Relaxed structures from a DFT study of SiHCl2 adsorbed on Si-terminated tetragonal MoSi2(112) precovered with 19.4 Mo per nm²

They can include metastable forms and reference structures, such as a clean host or a free molecule. Learned potentials proposed many of the starting structures, and made any amorphous part.

A slab (Cl2HMo48Si61), relaxed in rev-vdW-DF2 with the first 48 atoms held:
112
Lattice="12.8556 0 0 -3.222 9.6417 0 0 0 27.5" pbc="T T F"
Si 3.178 3.18 6
Si 9.606 3.18 6
Si -0.039 6.394 6
Si 6.389 6.394 6
Si 3.172 9.608 6
Si 9.6 9.608 6
Si 5.609 2.397 6.673
Si 12.036 2.397 6.673
Si 2.392 5.611 6.673
Si 8.82 5.611 6.673
Si -0.825 8.825 6.673
Si 5.603 8.825 6.673
Mo 1.581 1.583 7.321
Mo 8.009 1.583 7.321
Mo 4.793 4.797 7.321
Mo 11.22 4.797 7.321
Mo 1.576 8.011 7.321
Mo 8.004 8.011 7.321
Si 3.982 0.769 7.968
Si 10.41 0.769 7.968
Si 0.765 3.983 7.968
Si 7.193 3.983 7.968
Si 3.977 7.197 7.968
Si 10.404 7.197 7.968
Si 3.196 3.199 8.641
Si 9.624 3.199 8.641
Si -0.02 6.413 8.641
Si 6.407 6.413 8.641
Si 3.191 9.627 8.641
Si 9.619 9.627 8.641
Mo 5.597 2.385 9.289
Mo 12.024 2.385 9.289
Mo 2.38 5.599 9.289
Mo 8.808 5.599 9.289
Mo -0.836 8.813 9.289
Mo 5.591 8.813 9.289
Si 1.57 1.571 9.937
Si 7.997 1.571 9.937
Si 4.781 4.785 9.937
Si 11.209 4.785 9.937
Si 1.564 7.999 9.937
Si 7.992 7.999 9.937
Si 4 0.787 10.609
Si 10.428 0.787 10.609
Si 0.784 4.001 10.609
Si 7.212 4.001 10.609
Si 3.995 7.215 10.609
Si 10.423 7.215 10.609
Mo 3.192 3.193 11.267
Mo 9.604 3.187 11.27
Mo -0.032 6.41 11.296
Mo 6.4 6.404 11.256
Mo 3.175 9.599 11.274
Mo 9.613 9.621 11.269
Si 5.595 2.366 11.905
Si 12.018 2.398 11.907
Si 2.379 5.604 11.933
Si 8.808 5.595 11.921
Si -0.843 8.806 11.943
Si 5.588 8.813 11.909
Si 8.017 8.028 12.537
Si 1.587 1.611 12.56
Si 8.012 1.559 12.582
Si 4.819 4.79 12.561
Si 11.208 4.807 12.592
Si 1.58 8.021 12.596
Mo 3.993 0.802 13.239
Mo 10.428 0.802 13.185
Mo 0.777 4.03 13.175
Mo 7.23 3.974 13.177
Mo 4.023 7.198 13.233
Mo 10.419 7.218 13.259
Si 0.008 0.03 13.95
Si 6.426 6.43 13.897
Si 9.563 3.135 13.99
Si 3.235 3.234 13.954
Si 3.161 9.564 13.956
Si -0.059 6.4 14.054
Si 5.708 2.352 14.527
Si -0.822 2.507 14.574
Si 8.784 5.649 14.567
Si 5.619 8.799 14.592
Si 2.567 5.711 14.683
Si -0.861 8.89 14.706
Mo 1.541 1.802 15.12
Mo 5.045 4.742 15.14
Mo 8.059 8.112 15.081
Mo 7.985 1.442 15.233
Mo 11.102 4.777 15.208
Mo 1.52 8.074 15.211
Mo 0.862 4.264 15.918
Mo 10.54 0.818 15.97
Mo 3.884 1.154 16.045
Mo 7.477 3.933 16.014
Mo 4.317 7.091 16.13
Mo 10.287 7.187 16.185
Mo 0.59 0.001 16.637
Mo 7.253 6.306 16.623
Mo 3.194 4.047 16.655
Mo 3.186 9.443 16.739
Mo 9.842 3.142 16.766
Mo -0.214 6.375 16.895
Mo 5.764 2.29 17.062
Mo -0.52 2.629 17.202
Mo 5.705 8.896 17.223
Mo 2.23 6.472 17.327
Mo -0.159 8.732 17.273
Mo 9.413 5.382 17.613
Si 11.451 0.287 18.146
H 9.602 9.099 18.402
Cl 6.874 8.653 19.471
Cl 12.047 1.901 19.623

A slab (Cl2HMo48Si61), relaxed in rev-vdW-DF2 with the first 48 atoms held:
112
Lattice="12.8556 0 0 -3.222 9.6417 0 0 0 27.5" pbc="T T F"
Si 3.178 3.18 6
Si 9.606 3.18 6
Si -0.039 6.394 6
Si 6.389 6.394 6
Si 3.172 9.608 6
Si 9.6 9.608 6
Si 5.609 2.397 6.673
Si 12.036 2.397 6.673
Si 2.392 5.611 6.673
Si 8.82 5.611 6.673
Si -0.825 8.825 6.673
Si 5.603 8.825 6.673
Mo 1.581 1.583 7.321
Mo 8.009 1.583 7.321
Mo 4.793 4.797 7.321
Mo 11.22 4.797 7.321
Mo 1.576 8.011 7.321
Mo 8.004 8.011 7.321
Si 3.982 0.769 7.968
Si 10.41 0.769 7.968
Si 0.765 3.983 7.968
Si 7.193 3.983 7.968
Si 3.977 7.197 7.968
Si 10.404 7.197 7.968
Si 3.196 3.199 8.641
Si 9.624 3.199 8.641
Si -0.02 6.413 8.641
Si 6.407 6.413 8.641
Si 3.191 9.627 8.641
Si 9.619 9.627 8.641
Mo 5.597 2.385 9.289
Mo 12.024 2.385 9.289
Mo 2.38 5.599 9.289
Mo 8.808 5.599 9.289
Mo -0.836 8.813 9.289
Mo 5.591 8.813 9.289
Si 1.57 1.571 9.937
Si 7.997 1.571 9.937
Si 4.781 4.785 9.937
Si 11.209 4.785 9.937
Si 1.564 7.999 9.937
Si 7.992 7.999 9.937
Si 4 0.787 10.609
Si 10.428 0.787 10.609
Si 0.784 4.001 10.609
Si 7.212 4.001 10.609
Si 3.995 7.215 10.609
Si 10.423 7.215 10.609
Mo 3.186 3.186 11.267
Mo 9.608 3.187 11.268
Mo -0.03 6.407 11.284
Mo 6.395 6.403 11.259
Mo 3.185 9.609 11.276
Mo 9.607 9.619 11.278
Si 5.607 2.382 11.88
Si 12.001 2.376 11.929
Si 2.38 5.586 11.927
Si 8.815 5.611 11.895
Si -0.841 8.813 11.929
Si 5.576 8.79 11.936
Si 11.21 4.802 12.539
Si 1.584 1.599 12.575
Si 8.028 1.578 12.598
Si 4.803 4.799 12.565
Si 1.599 8.019 12.557
Si 7.991 8.019 12.565
Mo 4.021 0.791 13.186
Mo 10.411 0.79 13.24
Mo 0.772 4.004 13.209
Mo 7.233 4.01 13.164
Mo 3.987 7.186 13.249
Mo 10.426 7.241 13.255
Si 12.797 0.016 13.906
Si 3.183 3.184 13.946
Si -0.007 6.374 13.9
Si 3.193 9.605 13.945
Si 6.385 6.409 14.004
Si 9.582 3.121 14.06
Si 5.775 2.449 14.457
Si 8.841 5.776 14.495
Si -0.787 2.427 14.616
Si -0.715 8.937 14.644
Si 2.397 5.594 14.673
Si 5.513 8.768 14.652
Mo 1.582 1.652 15.142
Mo 11.155 4.784 15.083
Mo 1.636 8.048 15.143
Mo 7.918 8.066 15.105
Mo 4.899 4.746 15.151
Mo 7.978 1.494 15.282
Mo 4.056 1.251 15.913
Mo 7.53 4.096 15.913
Mo 10.587 0.856 16.05
Mo 0.68 4.144 16.046
Mo -0.871 6.921 16.283
Mo 3.967 6.981 16.257
Mo -2.711 9.034 16.372
Mo 3.1 3.845 16.633
Mo 3.033 9.611 16.727
Mo 6.727 6.258 16.838
Mo 9.846 3.3 16.918
Mo 9.322 6.245 16.919
Mo 5.855 2.664 17.012
Mo 1.542 6.357 17.14
Mo 5.516 8.871 17.132
Mo -0.338 1.925 17.248
Mo -0.159 9.152 17.227
Si 8.029 8.468 17.658
H 1.062 0.461 17.797
Mo -1.22 4.564 17.814
Cl 5.07 6.793 18.595
Cl -0.458 2.934 19.528

A slab (Cl2HMo48Si61), relaxed in rev-vdW-DF2 with the first 48 atoms held:
112
Lattice="12.8556 0 0 -3.222 9.6417 0 0 0 27.5" pbc="T T F"
Si 3.178 3.18 6
Si 9.606 3.18 6
Si -0.039 6.394 6
Si 6.389 6.394 6
Si 3.172 9.608 6
Si 9.6 9.608 6
Si 5.609 2.397 6.673
Si 12.036 2.397 6.673
Si 2.392 5.611 6.673
Si 8.82 5.611 6.673
Si -0.825 8.825 6.673
Si 5.603 8.825 6.673
Mo 1.581 1.583 7.321
Mo 8.009 1.583 7.321
Mo 4.793 4.797 7.321
Mo 11.22 4.797 7.321
Mo 1.576 8.011 7.321
Mo 8.004 8.011 7.321
Si 3.982 0.769 7.968
Si 10.41 0.769 7.968
Si 0.765 3.983 7.968
Si 7.193 3.983 7.968
Si 3.977 7.197 7.968
Si 10.404 7.197 7.968
Si 3.196 3.199 8.641
Si 9.624 3.199 8.641
Si -0.02 6.413 8.641
Si 6.407 6.413 8.641
Si 3.191 9.627 8.641
Si 9.619 9.627 8.641
Mo 5.597 2.385 9.289
Mo 12.024 2.385 9.289
Mo 2.38 5.599 9.289
Mo 8.808 5.599 9.289
Mo -0.836 8.813 9.289
Mo 5.591 8.813 9.289
Si 1.57 1.571 9.937
Si 7.997 1.571 9.937
Si 4.781 4.785 9.937
Si 11.209 4.785 9.937
Si 1.564 7.999 9.937
Si 7.992 7.999 9.937
Si 4 0.787 10.609
Si 10.428 0.787 10.609
Si 0.784 4.001 10.609
Si 7.212 4.001 10.609
Si 3.995 7.215 10.609
Si 10.423 7.215 10.609
Mo 3.187 3.198 11.273
Mo 9.613 3.184 11.271
Mo -0.03 6.407 11.265
Mo 6.397 6.397 11.277
Mo 3.19 9.62 11.28
Mo 9.606 9.613 11.254
Si 5.589 2.385 11.943
Si 12.023 2.375 11.906
Si 2.375 5.6 11.934
Si 8.808 5.583 11.926
Si -0.85 8.817 11.929
Si 5.587 8.8 11.936
Si 1.594 1.591 12.522
Si 1.576 8.04 12.539
Si 8.027 1.589 12.585
Si 4.793 4.812 12.599
Si 11.236 4.793 12.56
Si 8.017 8.001 12.557
Mo 3.993 0.808 13.217
Mo 10.434 0.773 13.23
Mo 0.79 4.002 13.207
Mo 7.207 3.993 13.222
Mo 3.985 7.223 13.24
Mo 10.431 7.199 13.211
Si 6.446 0.002 13.925
Si 3.213 3.208 13.941
Si 9.652 3.163 13.911
Si -0.056 6.442 13.892
Si 6.426 6.384 13.939
Si 9.603 9.628 13.907
Si 12.053 2.375 14.548
Si 8.966 5.589 14.638
Si 5.656 2.371 14.737
Si 2.362 5.665 14.681
Si 5.672 8.797 14.7
Si -0.875 8.858 14.657
Mo 1.577 1.65 15.066
Mo 8.158 7.967 15.122
Mo 1.54 8.151 15.077
Mo 8.131 1.596 15.192
Mo -1.511 4.733 15.155
Mo 4.763 4.882 15.234
Mo 7.197 4.237 15.966
Mo 10.645 0.67 16.074
Mo 0.895 3.945 16.052
Mo -2.225 7.118 16.104
Mo 3.851 7.355 16.106
Mo 3.901 0.839 16.15
Mo 9.566 3.475 16.567
Mo 0.515 6.359 16.607
Mo 6.298 6.96 16.619
Mo -2.55 9.506 16.628
Mo 6.315 0.27 16.654
Mo 3.319 3.294 16.673
Mo 11.901 2.485 17.071
Mo 8.611 6.087 17.213
Mo 5.759 2.743 17.285
Mo 5.375 9.415 17.308
Mo 2.837 5.557 17.533
Mo -0.273 8.638 17.498
Si 0.451 6.286 19.013
Cl 2.575 5.941 19.932
Cl 0.172 8.376 19.903
H -0.246 5.544 20.105

A slab (Cl2HMo48Si61), relaxed in rev-vdW-DF2 with the first 48 atoms held:
112
Lattice="12.8556 0 0 -3.222 9.6417 0 0 0 27.5" pbc="T T F"
Si 3.178 3.18 6
Si 9.606 3.18 6
Si -0.039 6.394 6
Si 6.389 6.394 6
Si 3.172 9.608 6
Si 9.6 9.608 6
Si 5.609 2.397 6.673
Si 12.036 2.397 6.673
Si 2.392 5.611 6.673
Si 8.82 5.611 6.673
Si -0.825 8.825 6.673
Si 5.603 8.825 6.673
Mo 1.581 1.583 7.321
Mo 8.009 1.583 7.321
Mo 4.793 4.797 7.321
Mo 11.22 4.797 7.321
Mo 1.576 8.011 7.321
Mo 8.004 8.011 7.321
Si 3.982 0.769 7.968
Si 10.41 0.769 7.968
Si 0.765 3.983 7.968
Si 7.193 3.983 7.968
Si 3.977 7.197 7.968
Si 10.404 7.197 7.968
Si 3.196 3.199 8.641
Si 9.624 3.199 8.641
Si -0.02 6.413 8.641
Si 6.407 6.413 8.641
Si 3.191 9.627 8.641
Si 9.619 9.627 8.641
Mo 5.597 2.385 9.289
Mo 12.024 2.385 9.289
Mo 2.38 5.599 9.289
Mo 8.808 5.599 9.289
Mo -0.836 8.813 9.289
Mo 5.591 8.813 9.289
Si 1.57 1.571 9.937
Si 7.997 1.571 9.937
Si 4.781 4.785 9.937
Si 11.209 4.785 9.937
Si 1.564 7.999 9.937
Si 7.992 7.999 9.937
Si 4 0.787 10.609
Si 10.428 0.787 10.609
Si 0.784 4.001 10.609
Si 7.212 4.001 10.609
Si 3.995 7.215 10.609
Si 10.423 7.215 10.609
Mo 3.194 3.193 11.273
Mo 9.608 3.179 11.254
Mo -0.023 6.415 11.28
Mo 6.393 6.4 11.264
Mo 3.182 9.614 11.277
Mo 9.611 9.624 11.273
Si 5.597 2.373 11.93
Si 12.007 2.377 11.939
Si 8.792 5.584 11.913
Si -0.842 8.822 11.938
Si 5.595 8.794 11.936
Si 2.376 5.593 11.951
Si 11.222 4.81 12.511
Si 1.575 1.619 12.558
Si 8.034 1.568 12.558
Si 4.809 4.801 12.562
Si 1.589 8.035 12.569
Si 8.02 8.011 12.559
Mo 10.445 0.756 13.245
Mo 0.748 4.026 13.201
Mo 7.211 3.97 13.23
Mo 10.419 7.21 13.173
Mo 3.989 0.808 13.265
Mo 4.006 7.202 13.265
Si 3.243 3.229 13.925
Si 9.591 3.211 13.869
Si 0.006 6.423 13.948
Si 6.438 6.402 13.884
Si 3.245 9.592 13.904
Si 12.826 0.001 13.959
Si 8.737 5.547 14.61
Si 5.661 2.343 14.723
Si 11.993 2.431 14.67
Si 2.417 5.645 14.714
Si 5.619 8.713 14.714
Si -0.737 8.928 14.657
Mo 8.164 1.534 15.131
Mo 1.577 1.792 15.121
Mo 4.953 4.811 15.14
Mo 11.152 4.882 15.055
Mo 8.097 7.945 15.164
Mo 1.679 8.082 15.183
Mo -2.23 7.219 15.87
Mo 0.575 4.248 16.044
Mo 10.638 0.63 16.093
Mo 3.819 0.978 16.183
Mo 7.339 3.828 16.16
Mo 4.003 7.137 16.251
Mo 6.304 0.441 16.546
Mo -2.606 9.64 16.533
Mo 10.216 3.035 16.597
Mo 3.019 3.86 16.576
Mo 6.529 6.558 16.605
Mo 8.957 5.703 17.17
Mo -0.148 8.34 17.176
Mo 5.301 9.159 17.191
Mo 5.209 2.959 17.279
Mo 1.564 6.371 17.252
Mo -0.203 2.212 17.478
Mo -1.016 5.868 17.695
Si 10.842 3.794 18.801
Cl 9.893 6.41 19.337
Cl 0.266 2.059 19.726
H 10.51 3.6 20.248

A slab (Cl2HMo48Si61), relaxed in rev-vdW-DF2 with the first 48 atoms held:
112
Lattice="12.8556 0 0 -3.222 9.6417 0 0 0 27.5" pbc="T T F"
Si 3.178 3.18 6
Si 9.606 3.18 6
Si -0.039 6.394 6
Si 6.389 6.394 6
Si 3.172 9.608 6
Si 9.6 9.608 6
Si 5.609 2.397 6.673
Si 12.036 2.397 6.673
Si 2.392 5.611 6.673
Si 8.82 5.611 6.673
Si -0.825 8.825 6.673
Si 5.603 8.825 6.673
Mo 1.581 1.583 7.321
Mo 8.009 1.583 7.321
Mo 4.793 4.797 7.321
Mo 11.22 4.797 7.321
Mo 1.576 8.011 7.321
Mo 8.004 8.011 7.321
Si 3.982 0.769 7.968
Si 10.41 0.769 7.968
Si 0.765 3.983 7.968
Si 7.193 3.983 7.968
Si 3.977 7.197 7.968
Si 10.404 7.197 7.968
Si 3.196 3.199 8.641
Si 9.624 3.199 8.641
Si -0.02 6.413 8.641
Si 6.407 6.413 8.641
Si 3.191 9.627 8.641
Si 9.619 9.627 8.641
Mo 5.597 2.385 9.289
Mo 12.024 2.385 9.289
Mo 2.38 5.599 9.289
Mo 8.808 5.599 9.289
Mo -0.836 8.813 9.289
Mo 5.591 8.813 9.289
Si 1.57 1.571 9.937
Si 7.997 1.571 9.937
Si 4.781 4.785 9.937
Si 11.209 4.785 9.937
Si 1.564 7.999 9.937
Si 7.992 7.999 9.937
Si 4 0.787 10.609
Si 10.428 0.787 10.609
Si 0.784 4.001 10.609
Si 7.212 4.001 10.609
Si 3.995 7.215 10.609
Si 10.423 7.215 10.609
Mo 3.188 3.186 11.276
Mo 9.608 3.188 11.271
Mo -0.027 6.405 11.283
Mo 6.395 6.404 11.252
Mo 3.181 9.603 11.288
Mo 9.606 9.625 11.273
Si 5.603 2.37 11.905
Si 12.01 2.395 11.924
Si 8.798 5.605 11.917
Si -0.837 8.805 11.933
Si 5.578 8.802 11.921
Si 2.372 5.588 11.953
Si 4.816 4.788 12.544
Si 11.214 4.821 12.545
Si 8.01 8.025 12.52
Si 1.58 1.604 12.581
Si 8.02 1.566 12.595
Si 1.597 8.017 12.601
Mo 4.007 0.782 13.202
Mo 10.425 0.801 13.206
Mo 0.761 4.012 13.219
Mo 7.237 4 13.189
Mo 10.41 7.242 13.24
Mo 4.006 7.178 13.252
Si 12.84 0.016 13.924
Si 3.203 3.195 13.949
Si 6.408 6.418 13.911
Si 9.554 3.193 13.965
Si 0.018 6.419 13.996
Si 3.178 9.573 13.977
Si 5.796 2.386 14.523
Si 12.006 2.522 14.629
Si 8.72 5.681 14.636
Si 5.555 8.794 14.605
Si -0.857 8.873 14.633
Si 2.475 5.667 14.724
Mo 5.009 4.707 15.08
Mo 11.142 4.952 15.091
Mo 7.983 8.122 15.07
Mo 1.515 1.687 15.203
Mo 1.553 8.104 15.242
Mo 8.055 1.47 15.251
Mo 3.97 1.226 15.892
Mo 10.521 0.795 15.967
Mo 7.527 3.915 16.131
Mo 0.752 4.168 16.064
Mo 10.287 7.262 16.149
Mo 4.31 7.003 16.193
Mo 10.161 3.197 16.619
Mo 0.17 0.03 16.664
Mo 3.154 3.965 16.659
Mo 3.266 9.363 16.734
Mo 7.288 6.338 16.83
Mo -0.131 6.454 16.818
Mo 5.791 2.357 17.128
Mo -0.407 8.922 17.087
Mo 5.886 8.831 17.161
Mo -0.336 2.272 17.335
Mo 2.238 6.314 17.485
Mo 9.616 5.399 17.56
Si 5.366 4.868 17.651
Cl 6.446 0.833 18.926
Cl 7.035 7.717 18.963
H 2.335 6.704 19.185

A slab (Mo48Si60), relaxed in rev-vdW-DF2 with the first 48 atoms held:
108
Lattice="12.8556 0 0 -3.222 9.6417 0 0 0 27.5" pbc="T T F"
Si 3.178 3.18 6
Si 9.606 3.18 6
Si -0.039 6.394 6
Si 6.389 6.394 6
Si 3.172 9.608 6
Si 9.6 9.608 6
Si 5.609 2.397 6.673
Si 12.036 2.397 6.673
Si 2.392 5.611 6.673
Si 8.82 5.611 6.673
Si -0.825 8.825 6.673
Si 5.603 8.825 6.673
Mo 1.581 1.583 7.321
Mo 8.009 1.583 7.321
Mo 4.793 4.797 7.321
Mo 11.22 4.797 7.321
Mo 1.576 8.011 7.321
Mo 8.004 8.011 7.321
Si 3.982 0.769 7.968
Si 10.41 0.769 7.968
Si 0.765 3.983 7.968
Si 7.193 3.983 7.968
Si 3.977 7.197 7.968
Si 10.404 7.197 7.968
Si 3.196 3.199 8.641
Si 9.624 3.199 8.641
Si -0.02 6.413 8.641
Si 6.407 6.413 8.641
Si 3.191 9.627 8.641
Si 9.619 9.627 8.641
Mo 5.597 2.385 9.289
Mo 12.024 2.385 9.289
Mo 2.38 5.599 9.289
Mo 8.808 5.599 9.289
Mo -0.836 8.813 9.289
Mo 5.591 8.813 9.289
Si 1.57 1.571 9.937
Si 7.997 1.571 9.937
Si 4.781 4.785 9.937
Si 11.209 4.785 9.937
Si 1.564 7.999 9.937
Si 7.992 7.999 9.937
Si 4 0.787 10.609
Si 10.428 0.787 10.609
Si 0.784 4.001 10.609
Si 7.212 4.001 10.609
Si 3.995 7.215 10.609
Si 10.423 7.215 10.609
Mo 3.184 3.183 11.276
Mo 9.611 3.188 11.27
Mo -0.025 6.406 11.296
Mo 6.39 6.402 11.258
Mo 3.185 9.602 11.279
Mo 9.607 9.625 11.274
Si 5.602 2.372 11.888
Si 12.015 2.39 11.935
Si 2.372 5.586 11.941
Si 8.803 5.607 11.903
Si -0.834 8.815 11.93
Si 5.583 8.8 11.912
Si 8.011 8.028 12.52
Si 1.579 1.606 12.594
Si 8.026 1.567 12.577
Si 4.803 4.776 12.566
Si 11.221 4.813 12.562
Si 1.596 8.024 12.589
Mo 4.017 0.79 13.211
Mo 10.427 0.804 13.229
Mo 0.775 4.019 13.247
Mo 7.227 3.998 13.164
Mo 3.997 7.183 13.237
Mo 10.413 7.243 13.226
Si 0 0.002 13.931
Si 6.383 6.395 13.932
Si 3.185 3.188 13.951
Si 9.567 3.175 13.955
Si -0.019 6.434 14.002
Si 3.206 9.565 13.953
Si 5.806 2.364 14.475
Si 8.78 5.717 14.541
Si 5.599 8.78 14.554
Si -0.798 8.859 14.623
Si 11.974 2.469 14.686
Si 2.466 5.604 14.701
Mo 11.132 4.92 15.116
Mo 8.006 8.119 15.073
Mo 8.059 1.433 15.241
Mo 1.5 1.652 15.225
Mo 4.987 4.675 15.16
Mo 1.627 8.061 15.234
Mo 3.96 1.364 15.938
Mo 7.617 3.94 15.968
Mo 10.48 0.754 16.075
Mo 0.771 4.125 16.092
Mo 4.294 6.984 16.089
Mo 10.289 7.262 16.168
Mo 10.175 3.15 16.649
Mo 7.256 6.271 16.633
Mo 0.126 0.013 16.73
Mo 3.134 3.964 16.721
Mo -0.177 6.499 16.826
Mo 3.086 9.549 16.762
Mo 5.872 2.427 17.026
Mo 5.454 8.83 17.099
Mo -0.416 8.957 17.066
Mo 2.163 6.327 17.334
Mo -0.333 2.247 17.377
Mo 9.505 5.437 17.532
